Relaxed structures: Al3Tc on amorphous SiO2

The learned potential PET-MAD made the oxide and the electrode by melting and quenching. DFT then relaxed the atoms toward forces of 0.1 eV/Å.

A periodic stack of oxide and electrode (Al57O68Si34Tc19), relaxed in r2SCAN:
178
Lattice="10.5 0 0 0 10.5 0 0 0 25.2667" pbc="T T T"
Si 3.869 6.262 0.421
O 9.068 2.957 0.506
Si 6.613 5.069 0.462
O 3.031 4.879 0.642
O 5.472 9.899 0.767
O 8.068 10.253 0.786
Si 4.157 0.372 0.899
O 5.362 5.959 0.925
O 1.067 3.053 1.138
Si 0.278 7.254 1.104
O 9.173 7.286 1.31
O 3.282 7.466 1.314
O 2.834 10.05 1.304
O 0.726 5.72 1.383
Si 1.754 4.486 1.535
Si 10.102 2.586 1.687
O 7.655 5.139 1.723
O 9.936 1.004 2.126
O 4.461 1.441 2.105
Si 2.542 8.671 2.08
Si 8.431 0.347 2.228
O 0.975 8.292 2.151
Si 8.373 6.414 2.429
O 7.515 1.642 2.573
O 9.781 3.504 2.988
O 2.162 4.232 3.09
O 7.233 7.317 3.127
O 8.03 9.79 3.392
Si 4.735 2.036 3.579
O 5.826 3.291 3.55
O 9.423 6.103 3.601
O 3.141 8.904 3.575
O 3.826 6.4 3.809
Si 7.055 2.27 3.98
Si 7.191 8.576 4.119
O 3.362 2.245 4.364
Si 4.156 7.928 4.36
O 5.572 8.67 4.376
Si 2.235 3.399 4.476
O 5.853 1.199 4.598
Si 9.827 3.319 4.592
O 1.202 6.474 4.745
O 8.355 2.611 4.886
O 0.819 2.671 4.855
Si 2.736 6.083 5.029
Si 10.071 6.307 5.11
O 2.773 4.538 5.522
O 9.887 4.638 5.559
O 7.854 8.533 5.592
O 3.49 7.409 5.836
Al 8.307 10.028 6.636
Al 5.695 0.608 6.725
Al 8.74 7.429 7.051
Al 1.815 10.164 7.547
Al 9.618 4.734 7.616
Al 0.844 7.598 7.627
Al 3.478 7.868 7.736
Al 3.089 1.925 8.139
Al 7.375 3.388 8.13
Tc 9.966 9.53 8.284
Al 9.767 1.769 8.432
Tc 7.368 0.856 8.516
Al 6.053 8.129 8.486
Tc 4.242 10.175 8.451
Al 4.879 5.609 8.629
Tc 7.649 5.874 8.781
Al 1.081 3.616 9.001
Tc 2.173 6.09 9.169
Al 5.324 1.988 9.292
Al 10.14 6.541 9.68
Tc 8.293 8.379 9.74
Tc 1.343 1.068 9.766
Tc 3.486 3.56 9.949
Al 1.311 9.037 9.902
Al 8.914 4.229 10.323
Al 6.276 9.952 10.405
Al 6.273 4.578 10.526
Al 3.948 8.464 10.468
Al 9.435 0.07 10.554
Al 7.562 1.829 10.88
Al 3.609 0.708 10.962
Tc 6.022 7.246 11.037
Al 3.944 5.783 11.085
Al 1.476 4.7 11.413
Al 10.348 2.498 11.53
Al 1.866 7.242 11.512
Al 8.079 6.296 11.734
Al 9.952 8.068 11.912
Al 4.876 2.926 11.996
Al 1.075 0.343 12.296
Tc 2.322 2.612 12.444
Tc 7.896 9.473 12.456
Tc 7.594 3.558 12.585
Tc 5.047 9.511 12.621
Al 9.819 4.884 12.977
Al 5.69 5.33 13.018
Al 6.411 1.134 13.213
Tc 3.846 7.264 13.158
Tc 9.04 0.955 13.285
Al 6.561 7.65 13.616
Al 3.798 0.953 13.684
Al 3.205 4.791 13.938
Al 1.182 6.671 13.916
Al 2.563 9.169 13.989
Tc 9.111 6.993 14.166
Al 0.459 2.869 14.317
Al 10.152 9.282 14.323
Tc 5.226 3.158 14.499
Tc 1.357 0.634 14.743
Al 7.564 9.921 15.061
Al 7.761 2.446 15.162
Al 7.132 4.921 15.184
Al 4.975 8.929 15.309
Tc 5.163 6.306 15.376
Al 2.857 2.499 15.553
Al 9.584 4.638 15.71
Al 9.704 0.916 15.978
Al 5.469 1.134 16.002
Al 2.906 7.23 15.993
Al 0.115 6.988 16.342
Al 1.613 4.768 16.367
Al 7.187 7.356 16.364
Al 4.245 4.438 16.625
Al 3.242 10.466 16.61
Al 1.058 9.396 16.716
Al 8.987 8.976 17.102
O 7.595 10.157 19.403
O 9.477 1.523 19.744
O 1.832 1.799 19.937
O 6.752 7.225 19.919
O 7.031 2.334 20.186
O 4.483 2.507 20.168
Si 7.167 8.77 20.241
Si 8.003 1.038 20.269
O 1.363 5.719 20.507
Si 0.321 1.862 20.579
O 5.879 4.753 20.619
Si 3.111 2.128 20.92
Si 5.802 3.143 20.88
O 0.156 3.372 21.226
Si 6.524 6.145 21.165
O 6.087 9.457 21.317
O 8.322 8.639 21.441
Si 1.367 4.415 21.548
O 0.376 0.697 21.686
O 2.683 3.492 21.696
O 3.159 7.303 21.686
Si 1.669 6.722 21.79
O 7.982 0.652 21.884
O 7.906 5.671 21.899
O 3.425 0.952 21.999
O 0.73 7.957 22.225
O 5.626 6.94 22.276
Si 7.398 9.685 22.317
O 5.647 2.902 22.507
O 1.455 5.447 22.835
Si 4.249 7.595 22.84
Si 0.339 0.5 23.264
O 4.099 9.18 23.267
Si 3.33 0.116 23.375
O 7.999 2.917 23.38
Si 8.508 5.79 23.399
O 9.102 7.249 23.592
Si 10.368 8.198 23.576
O 9.866 9.753 23.648
O 9.652 4.676 23.808
O 7.053 9.326 23.843
O 1.769 10.446 23.75
O 10.446 1.95 23.881
Si 6.488 2.691 23.876
Si 9.365 3.121 24.182
O 3.872 6.728 24.154
O 7.297 5.738 24.447
O 6.469 1.21 24.475
O 3.886 0.96 24.676
O 0.713 7.786 24.905
Si 6.761 10.278 25.112
O 6.108 3.625 25.163

A periodic stack of oxide and electrode (Al57O68Si34Tc19), relaxed in r2SCAN:
178
Lattice="10.5 0 0 0 10.5 0 0 0 27.0783" pbc="T T T"
O 5.116 4.977 0.173
Si 3.349 8.103 0.218
Si 5.04 3.416 0.595
O 9.239 3.575 0.627
O 6.569 2.903 0.723
Si 0.121 4.449 0.708
Si 5.71 6.33 0.842
O 7.176 9.566 0.837
O 1.458 3.554 0.913
O 4.476 7.347 1.1
O 2.504 9.119 1.134
Si 8.022 2.859 1.449
O 8.42 1.306 1.642
O 2.288 1.216 1.663
Si 2.452 2.795 1.946
O 4.02 3.27 1.856
O 10.437 5.467 1.954
O 6.593 5.91 2.135
Si 7.808 10.371 2.085
Si 2.324 10.226 2.292
O 8.951 9.441 2.711
O 7.778 3.615 2.866
O 0.962 9.956 3.106
O 6.633 0.119 3.159
O 3.581 10.149 3.308
O 1.984 3.183 3.433
Si 7.277 5.081 3.353
Si 10.203 5.992 3.47
O 0.06 7.551 3.544
Si 10.209 9.114 3.664
O 8.63 5.808 3.889
O 4.581 7.133 3.962
O 6.095 4.931 4.472
O 0.74 5.242 4.467
Si 1.941 4.18 4.697
Si 6.476 0.002 4.765
Si 3.645 0.021 4.887
O 3.408 4.867 4.893
Si 4.746 5.756 4.864
O 5.081 0.756 5.163
O 2.358 0.895 5.216
O 6.263 8.923 5.184
O 9.847 9.462 5.2
Si 4.896 8.053 5.306
O 7.788 0.609 5.466
O 3.705 9.089 5.686
O 10.292 1.383 5.995
O 1.599 3.288 5.995
Si 9.213 0.134 6.18
Si 1.376 1.693 6.234
O 5.002 6.684 6.231
O 1.844 1.24 7.675
Al 9.951 6.897 8.61
Al 8.547 10.16 8.566
Al 6.758 4.285 8.701
Al 9.118 2.709 8.845
Al 6.638 1.589 9.141
Al 2.221 6.745 9.061
Al 1.46 1.281 9.323
Al 6.843 6.941 9.298
Al 0.738 4.631 9.539
Al 4.484 5.48 9.823
Tc 8.741 5.042 9.93
Al 0.73 8.893 10.098
Al 3.416 8.856 10.192
Tc 8.686 8.38 10.299
Al 6.547 9.692 10.484
Al 4.357 1.027 10.557
Tc 5.592 3.281 10.699
Tc 0.137 2.637 10.884
Al 2.764 3.003 11.141
Al 10.327 6.599 11.148
Al 9.826 0.269 11.239
Al 8.082 2.862 11.239
Tc 2.083 0.135 11.347
Al 6.78 5.514 11.566
Al 2.233 5.865 11.679
Al 4.516 7.167 11.9
Tc 4.702 9.707 12.262
Al 6.266 1.482 12.434
Al 9.749 4.462 12.408
Al 6.737 8.106 12.671
Al 9.432 8.247 12.728
Al 2.098 8.508 12.737
Al 4.444 4.273 12.769
Al 1.232 1.663 13.043
Tc 7.995 10.245 13.004
Tc 1.858 3.994 13.313
Tc 3.963 1.812 13.414
Tc 9.05 1.917 13.444
Tc 7.168 3.883 13.475
Tc 0.449 6.495 13.64
Al 5.721 6.104 14.071
Al 8.41 6.08 14.072
Al 0.144 10.012 14.072
Al 3.008 6.011 14.273
Al 4.257 8.418 14.45
Al 5.903 10.286 14.489
Tc 2.589 10.436 14.576
Al 10.329 4.245 14.967
Al 6.382 2.351 15.189
Al 1.643 7.973 15.328
Tc 0.166 1.673 15.377
Al 2.394 2.756 15.373
Tc 6.947 7.943 15.356
Al 8.495 0.119 15.539
Tc 4.442 4.232 15.484
Al 9.498 7.875 15.503
Al 6.915 4.977 15.976
Al 4.292 1.235 16.086
Al 4.695 6.849 16.436
Tc 8.551 2.934 16.489
Tc 0.381 9.659 16.678
Al 2.372 5.474 16.94
Al 3.07 9.321 17.03
Al 5.725 9.35 17.127
Al 9.224 5.325 17.247
Tc 2.054 1.135 17.33
Al 0.597 3.305 17.436
Al 7.086 1.042 17.701
Al 6.018 3.325 17.736
Al 9.794 1.076 17.834
Al 0.438 7.309 17.759
Al 8.511 9.122 17.759
Al 3.36 3.214 17.895
Al 7.087 6.918 17.901
Al 4.672 5.396 18.518
Al 4.374 0.691 18.628
O 0.257 7.279 19.713
O 0.829 1.889 20.455
O 0.371 4.667 20.605
O 1.721 9.654 20.798
Si 0.651 8.429 20.917
Si 10.373 6.148 20.98
Si 0.206 3.172 21.269
O 9.725 9.085 21.302
Si 1.526 0.708 21.377
O 9.142 2.897 21.435
O 8.84 6.118 21.503
O 0.801 7.129 21.948
O 2.816 1.477 22.012
O 6.563 2.653 22.007
O 8.271 0.489 22.181
O 3.667 6.788 22.182
Si 8.066 2.067 22.298
O 6.475 7.232 22.303
Si 9.569 10.114 22.545
O 0.438 0.482 22.583
O 3.422 4.167 22.608
O 0.996 3.247 22.69
Si 7.763 6.323 22.728
Si 2.549 2.825 22.93
Si 5.006 7.321 23.003
O 7.112 4.952 23.242
Si 3.402 5.619 23.349
Si 6.684 3.435 23.472
O 4.771 8.813 23.555
O 8.047 2.587 23.867
O 8.55 6.96 23.977
O 9.434 9.405 23.958
O 4.761 6.138 24.151
O 2.902 2.403 24.441
O 5.43 3.196 24.419
O 2.149 5.634 24.372
O 4.819 0.621 24.759
Si 9.456 8.025 24.785
Si 4.377 2.131 25.048
O 0.45 7.486 24.971
Si 5.019 9.543 24.979
O 6.546 9.255 25.41
Si 1.349 6.316 25.623
O 4.013 8.969 26.096
O 8.855 8.35 26.243
O 0.382 5.266 26.399
O 4.312 2.459 26.603
O 2.383 6.972 26.667
Si 7.315 8.575 26.661
O 6.711 7.102 26.919

A periodic stack of oxide and electrode (Al57O68Si34Tc19), relaxed in r2SCAN:
178
Lattice="10.5 0 0 0 10.5 0 0 0 27.8212" pbc="T T T"
O 4.728 2.416 0.262
Si 8.985 8.351 0.845
O 7.553 9.082 1.015
O 2.626 1.179 1.104
Si 6.046 9.633 1.09
O 10.051 9.415 1.389
O 9.32 6.98 1.649
O 5.873 0.62 1.799
Si 5.196 2.092 1.775
O 5.309 8.47 1.932
O 0.477 1.118 2.222
O 5.89 3.41 2.487
O 1.449 6.616 2.486
Si 2.033 1.543 2.621
Si 10.04 10.415 2.637
O 3.861 2.371 2.814
O 10.141 4.79 2.827
O 3.664 5.066 2.832
Si 10.346 6.388 2.767
O 8.526 0.377 3.087
O 1.48 2.941 3.36
Si 4.532 3.822 3.373
Si 2.699 6.24 3.46
Si 5.184 7.998 3.454
O 2.59 0.404 3.689
O 3.662 7.521 3.655
Si 0.031 3.572 3.824
O 9.167 2.702 3.913
O 0.155 9.731 3.968
O 6.219 6.868 4.059
O 9.996 7.082 4.18
Si 8.392 1.375 4.374
O 5.49 9.313 4.372
O 6.83 1.622 4.802
O 2.165 5.802 4.906
O 4.728 3.899 4.952
Si 2.864 0.314 5.279
O 0.248 4.073 5.337
Si 0.001 10.198 5.512
O 9.217 0.704 5.62
O 4.098 1.379 5.553
Si 6.658 6.738 5.648
Si 9.756 7.348 5.756
Si 5.677 1.486 5.94
Si 5.102 9.205 5.948
O 1.389 0.435 5.976
O 8.161 7.183 5.958
O 3.503 9.458 5.974
Si 1.186 5.173 6.062
O 6.45 5.259 6.228
O 10.175 8.826 6.287
Si 5.131 4.313 6.534
O 5.647 7.773 6.456
O 0.168 6.33 6.602
O 5.95 10.48 6.641
O 5.827 2.733 6.996
O 2.04 4.55 7.215
Al 3.323 4.58 8.395
Al 7.016 10.02 8.407
Al 5.554 2.841 9.061
Tc 6.343 7.79 9.407
Al 9.058 3.681 9.518
Al 3.72 7.238 9.453
Al 4.574 9.679 9.477
Al 3.159 2.162 9.673
Al 8.748 8.425 9.881
Al 0.744 0.909 10.011
Al 7.643 1.338 9.987
Al 7.949 5.903 9.993
Al 1.007 3.649 10.162
Al 0.506 6.65 10.156
Al 5.409 5.675 10.691
Tc 2.805 5.44 10.806
Tc 6.983 3.626 10.893
Tc 5.051 1.088 10.997
Tc 0.232 9.166 11.11
Al 6.557 9.613 11.136
Al 2.755 10.244 11.316
Tc 9.582 2.068 11.438
Tc 4.422 8.318 11.685
Al 4.569 3.533 11.957
Tc 2.251 2.384 12.079
Al 2.009 7.728 12.076
Al 8.789 4.598 12.329
Al 6.851 7.338 12.328
Al 1.034 5.062 12.41
Al 8.778 10.061 12.422
Al 9.702 7.3 12.52
Al 7.142 1.816 12.696
Al 0.688 0.462 12.828
Al 3.997 6.014 13.085
Al 4.164 1.188 13.384
Al 0.1 2.868 13.486
Tc 6.336 4.908 13.616
Tc 6.2 9.806 13.675
Al 3.516 9.102 13.96
Al 2.457 3.894 14.192
Tc 0.546 8.835 14.26
Tc 9.076 1.009 14.528
Tc 8.252 6.433 14.507
Tc 10.309 5.221 14.565
Al 8.188 3.467 14.739
Al 5.675 7.286 14.727
Al 1.929 6.623 14.868
Al 8.358 8.98 14.938
Tc 1.913 1.115 14.981
Al 5.02 3.233 15.095
Al 6.733 1.175 15.399
Tc 3.983 5.481 15.684
Tc 4.233 0.721 15.901
Al 0.256 2.947 15.93
Al 6.475 5.198 16.226
Al 10.278 7.357 16.217
Al 2.175 9.257 16.193
Al 6.092 9.277 16.345
Al 10.351 10.308 16.327
Al 2.778 3.161 16.636
Al 9.063 4.819 16.879
Tc 7.829 7.345 17.022
Tc 1.138 5.189 17.234
Al 8.785 1.703 17.287
Al 2.653 7.102 17.634
Al 5.292 7.107 17.72
Al 1.868 0.848 17.862
Al 6.372 0.755 18.115
Al 8.403 9.537 18.093
Al 3.958 9.579 18.086
Al 6.89 3.325 18.151
Al 3.886 4.817 18.265
Al 4.24 2.022 18.464
Al 0.49 3.187 18.505
Al 9.893 6.455 18.598
Al 7.258 5.694 18.901
O 8.922 9.632 20.216
O 1.31 8.945 20.916
O 6.843 8.158 21.104
Si 10.358 9.604 21.163
O 0.108 0.679 21.386
O 4.098 8.715 21.422
O 2.505 6.705 21.593
Si 8.013 9.175 21.583
O 5.081 6.268 21.816
Si 2.536 8.308 21.79
Si 5.432 7.86 21.891
O 0.835 3.006 22.302
O 9.471 8.796 22.305
O 3.119 4.366 22.477
Si 3.628 5.89 22.452
Si 0.324 1.535 22.722
O 7.291 10.15 22.685
Si 1.708 4.028 23.211
O 5.74 8.25 23.438
O 2.296 8.606 23.378
O 0.859 5.374 23.579
O 1.281 0.749 23.819
O 9.535 1.47 23.762
O 3.685 6.492 23.973
Si 6.631 9.466 24.037
O 2.045 3.306 24.61
Si 2.888 7.748 24.645
Si 0.035 0.791 24.913
O 9.771 7.05 24.887
O 5.648 10.399 24.927
Si 0.535 6.036 25.044
O 7.796 8.842 24.963
O 10.156 9.815 25.436
O 1.728 7.034 25.526
Si 9.247 8.45 25.553
O 3.729 8.718 25.622
Si 1.22 3.286 26.003
O 0.284 1.931 26.052
O 0.429 4.731 26.062
Si 4.558 10.029 26.096
O 3.538 0.757 26.421
O 9.171 8.069 27.106
O 2.334 3.085 27.151
O 5.39 9.699 27.443
Si 3.27 1.844 27.609
